Computed properties of CuSc3As2Te2 (P-4m2)

CuSc3As2Te2 was derived from CuIn3As2Te2 (P-4m2; itself a constructed crystal) by replacing In by Sc.

Method
r2SCAN: meta-GGA DFT (VASP), gave the structure
HSE06: hybrid DFT (VASP), at the r2SCAN geometry
PBEsol: plane-wave DFT (VASP), relaxed for itself

Computing times, on virtual CPUs of a shared Intel Xeon server
Method | k-points | One run
r2SCAN (VASP) | 8×8×3 | 3.9 min on 4 CPUs
PBEsol (VASP) | 8×8×3 | 3.3 min on 1 CPU
revTPSS (VASP) | 8×8×3 | 17 min on 2 CPUs
PBE0 (VASP) | 5×5×2 | 7.4 min on 16 CPUs
HSE06 (VASP) | 8×8×4 | 23 min on 16 CPUs
One run is the wall time to compute the 8-atom cell from scratch, at fixed geometry with those k-points, plus any analysis of its bands, orbitals and charges, which differs between methods. HSE06 (VASP) takes its exact exchange from every second k-point along each axis.

Spin-orbit coupling is left out of the properties listed below, though the crystal holds Te.

Structure
data_CuSc3As2Te2
_symmetry_space_group_name_H-M 'P-4m2'
_symmetry_Int_Tables_number 115
_cell_length_a 4.381
_cell_length_b 4.381
_cell_length_c 12.216
_cell_angle_alpha 90
_cell_angle_beta 90
_cell_angle_gamma 90
loop_
_atom_site_label
_atom_site_fract_x
_atom_site_fract_y
_atom_site_fract_z
Cu1 0 0 0
As1 0 0.5 0.3789
Sc1 0 0 0.5
Sc2 0.5 0.5 0.258
Te1 0.5 0 0.1151

Cu has 4 Te at 2.60 Å.

Properties
Band gap (eV): r2SCAN gives 0.57, HSE06 gives 1.15, PBEsol gives 0.37
Formation energy (eV/atom): r2SCAN gives −0.936, PBEsol gives −0.688
Volume per atom (Å³): r2SCAN gives 29.31, PBEsol gives 28.47
Bulk modulus (GPa): r2SCAN gives 55, PBEsol gives 56
Shear modulus (GPa): r2SCAN gives 11, PBEsol gives 7
Debye temperature from elasticity (K): r2SCAN gives 172, PBEsol gives 136

In r2SCAN the gap is indirect; the valence edge is mainly Cu d and Te p; the conduction edge is mainly Sc d. PBE0 typically makes a semiconductor's gap 0.5 eV too wide. The hybrid PBE0 in the program VASP disagrees on the band gap, giving 1.83 eV.

Stability
At 0 K, PBEsol finds no imaginary vibration at the zone centre.